Relaxed point defects in SnTe (Pnma)

Each is one defect in a periodic cell, named by the atoms that it adds and removes. Nearby atoms may have rearranged, and its site needn't be the most stable one. Unless it was free, the lattice is the bulk crystal's, which may come from another functional.

One interstitial Ge atom (GeSn24Te24, charge +2), relaxed in r2SCAN+rVV10:
49
Lattice="0 0 9.4955 12.2558 0 0 0 13.2858 0" pbc="T T T"
Ge 11.422 1.084 0.016
Te 4.445 5.427 0.097
Te 4.452 9.894 0.064
Sn 1.515 5.48 0.489
Sn 1.542 9.885 0.453
Sn 1.773 0.966 0.793
Sn 7.584 5.567 1.836
Sn 7.545 9.993 1.912
Sn 7.607 1.222 1.979
Te 10.537 5.611 2.144
Te 10.582 10.086 2.214
Te 1.707 7.666 2.479
Te 10.506 1.142 2.592
Te 1.755 3.231 2.554
Te 1.807 12.013 2.582
Sn 4.709 3.301 2.835
Sn 4.621 7.72 2.79
Sn 4.738 12.073 2.908
Sn 10.637 7.717 4.181
Sn 10.788 3.499 4.418
Sn 10.759 12.116 4.504
Te 7.835 3.491 4.603
Te 7.744 7.909 4.568
Te 7.836 12.229 4.655
Te 4.499 1.022 4.849
Te 4.423 5.476 4.807
Te 4.38 9.848 4.875
Sn 1.554 1.049 5.25
Sn 1.496 5.506 5.274
Sn 1.452 9.882 5.356
Sn 7.607 1.204 6.581
Te 10.581 1.335 6.642
Sn 7.494 5.653 6.568
Te 10.528 5.852 6.733
Sn 7.527 9.998 6.662
Te 10.524 10.04 7.092
Te 1.748 3.246 7.233
Te 1.753 7.642 7.328
Te 1.683 12.112 7.311
Sn 4.653 3.336 7.496
Sn 4.596 12.082 7.457
Sn 4.687 7.687 7.613
Sn 10.72 3.645 8.731
Sn 10.761 7.716 9.107
Te 7.876 3.384 9.349
Sn 10.521 11.8 9.319
Te 7.839 7.852 9.375
Te 7.738 12.327 9.434
Te 4.472 1.021 9.473

One interstitial Ge atom (GeSn24Te24, charge +4), relaxed in r2SCAN+rVV10:
49
Lattice="0 0 9.4955 12.2558 0 0 0 13.2858 0" pbc="T T T"
Te 4.39 5.471 0.041
Te 4.393 9.896 0.066
Sn 1.489 5.602 0.404
Sn 1.43 9.949 0.414
Sn 1.304 1.016 0.503
Ge 6.111 2.326 1.328
Sn 7.636 5.687 1.948
Sn 7.62 9.896 1.977
Te 10.539 5.63 2.229
Sn 7.858 0.506 2.268
Te 10.537 10.046 2.281
Te 10.563 1.248 2.367
Te 1.691 3.285 2.394
Te 1.733 7.736 2.431
Te 1.701 12.121 2.45
Sn 4.653 7.806 2.704
Sn 4.6 12.119 2.701
Sn 4.384 3.32 3.163
Sn 10.846 7.783 4.233
Sn 10.687 3.463 4.378
Sn 10.861 12.148 4.355
Te 7.766 3.4 4.651
Te 7.896 7.808 4.677
Te 4.422 9.964 4.738
Te 7.856 12.276 4.698
Te 4.365 1.026 4.834
Te 4.345 5.587 4.81
Sn 1.396 1.042 5.219
Sn 1.304 5.597 5.209
Sn 1.5 9.967 5.22
Sn 7.562 1.243 6.7
Sn 7.511 5.58 6.656
Sn 7.665 9.78 6.789
Te 10.493 1.166 6.977
Te 10.573 10.055 7.014
Te 10.469 5.595 7.053
Te 1.619 3.303 7.152
Te 1.761 7.733 7.207
Te 1.863 12.151 7.235
Sn 4.536 3.41 7.407
Sn 4.824 11.954 7.444
Sn 4.684 7.698 7.593
Sn 11.09 3.306 8.893
Sn 10.79 12.206 9.002
Sn 10.849 7.764 9.051
Te 4.321 1.045 9.339
Te 7.873 3.569 9.343
Te 7.897 7.869 9.36
Te 7.842 12.149 9.467

One interstitial Ge atom (GeSn24Te24), relaxed in r2SCAN+rVV10:
49
Lattice="0 0 9.4955 12.2558 0 0 0 13.2858 0" pbc="T T T"
Te 4.474 1.186 0.008
Te 4.53 5.441 0.016
Te 4.513 9.893 0.096
Ge 2.14 2.568 0.304
Sn 1.595 9.872 0.323
Sn 1.617 5.451 0.378
Sn 0.609 0.35 0.471
Sn 7.594 1.169 1.873
Sn 7.658 5.55 1.925
Sn 7.678 9.925 2.022
Te 10.581 5.523 2.248
Te 10.569 1.156 2.338
Te 10.597 10.04 2.257
Te 1.811 7.659 2.412
Te 1.841 11.954 2.477
Sn 4.771 12.177 2.74
Sn 4.72 7.82 2.771
Te 1.763 3.263 2.954
Sn 4.746 3.345 2.973
Sn 10.902 7.758 4.239
Sn 10.83 3.385 4.325
Sn 10.86 12.155 4.343
Te 7.95 7.739 4.588
Te 7.94 12.238 4.684
Te 4.497 0.96 4.84
Te 7.891 3.331 4.766
Te 4.479 9.957 4.824
Te 4.536 5.609 4.865
Sn 1.567 1.01 5.047
Sn 1.588 5.65 5.031
Sn 1.522 9.885 5.329
Sn 7.599 9.925 6.564
Sn 7.718 5.539 6.702
Sn 7.612 1.093 6.779
Te 1.817 3.255 6.927
Te 10.568 9.872 6.894
Te 10.656 5.577 6.991
Te 10.525 1.081 7.079
Te 1.859 7.648 7.304
Sn 4.768 3.369 7.377
Te 1.73 12.084 7.372
Sn 4.65 12.161 7.549
Sn 4.818 7.725 7.588
Sn 10.894 3.337 9.002
Sn 10.898 7.75 9.016
Sn 10.55 11.995 8.98
Te 7.982 3.379 9.357
Te 7.979 7.792 9.476
Te 7.652 12.22 9.473

One interstitial Ge atom (GeSn24Te24, charge +1, atomic moments summing to 0.6 μB), relaxed in r2SCAN+rVV10:
49
Lattice="0 0 9.4955 12.2558 0 0 0 13.2858 0" pbc="T T T"
Te 4.457 1.176 0.015
Te 4.527 5.416 0.021
Te 7.698 12.225 0.008
Te 4.53 9.89 0.11
Ge 2.106 2.575 0.218
Sn 1.618 9.854 0.287
Sn 1.612 5.533 0.406
Sn 0.6 0.308 0.516
Sn 7.603 1.188 1.9
Sn 7.654 5.548 1.925
Sn 7.679 9.918 2.032
Te 10.594 10.035 2.249
Te 10.587 5.546 2.26
Te 10.576 1.153 2.358
Te 1.801 7.684 2.411
Te 1.798 11.909 2.503
Sn 4.735 12.149 2.739
Sn 4.724 7.807 2.765
Te 1.803 3.26 2.888
Sn 4.789 3.33 2.968
Sn 10.882 7.763 4.225
Sn 10.84 3.387 4.324
Sn 10.859 12.143 4.342
Te 7.946 7.76 4.631
Te 7.938 12.242 4.668
Te 4.528 0.947 4.831
Te 7.904 3.344 4.757
Te 4.444 9.933 4.803
Te 4.542 5.592 4.858
Sn 1.601 0.988 5.008
Sn 1.603 5.631 5.017
Sn 1.5 9.88 5.369
Sn 7.584 9.954 6.575
Sn 7.629 1.102 6.749
Sn 7.738 5.549 6.715
Te 1.799 3.239 6.88
Te 10.669 5.59 7.008
Te 10.557 9.911 6.969
Te 10.543 1.087 7.052
Te 1.862 7.632 7.315
Te 1.749 12.116 7.34
Sn 4.739 3.359 7.358
Sn 4.818 7.715 7.596
Sn 4.67 12.172 7.571
Sn 10.89 3.342 8.989
Sn 10.538 12.029 8.963
Sn 10.857 7.734 9.059
Te 7.983 3.384 9.38
Te 7.944 7.793 9.47

One interstitial Ge atom (GeSn24Te24, charge +3, atomic moments summing to 0.7 μB), relaxed in r2SCAN+rVV10:
49
Lattice="0 0 9.4955 12.2558 0 0 0 13.2858 0" pbc="T T T"
Te 4.399 5.444 0.048
Te 4.396 9.911 0.072
Sn 1.489 5.573 0.421
Sn 1.441 9.954 0.41
Sn 1.336 1.041 0.498
Ge 6.134 2.42 1.35
Sn 7.624 5.645 1.916
Sn 7.61 9.889 1.969
Sn 7.876 0.534 2.236
Te 10.522 5.623 2.233
Te 10.604 1.214 2.35
Te 10.531 10.043 2.278
Te 1.571 3.264 2.445
Te 1.727 7.727 2.426
Te 1.707 12.122 2.449
Sn 4.647 7.802 2.73
Sn 4.604 12.144 2.7
Sn 4.306 3.39 3.171
Sn 10.829 7.785 4.234
Sn 10.681 3.436 4.361
Sn 10.866 12.137 4.355
Te 7.755 3.402 4.643
Te 7.884 7.79 4.666
Te 4.419 9.974 4.738
Te 7.874 12.269 4.687
Te 4.355 1.018 4.831
Te 4.348 5.654 4.895
Sn 1.407 1.041 5.204
Sn 1.333 5.615 5.227
Sn 1.492 9.951 5.223
Sn 7.55 1.229 6.682
Sn 7.556 5.554 6.675
Sn 7.645 9.794 6.765
Te 10.488 1.173 6.974
Te 10.517 5.598 7.029
Te 10.565 10.031 6.995
Te 1.64 3.298 7.138
Te 1.753 7.731 7.245
Te 1.821 12.129 7.222
Sn 4.549 3.392 7.4
Sn 4.782 12.009 7.458
Sn 4.684 7.698 7.603
Sn 11.056 3.31 8.922
Sn 10.849 7.758 9.046
Sn 10.805 12.195 8.971
Te 7.979 3.542 9.294
Te 4.329 1.059 9.371
Te 7.898 7.853 9.361
Te 7.863 12.131 9.453
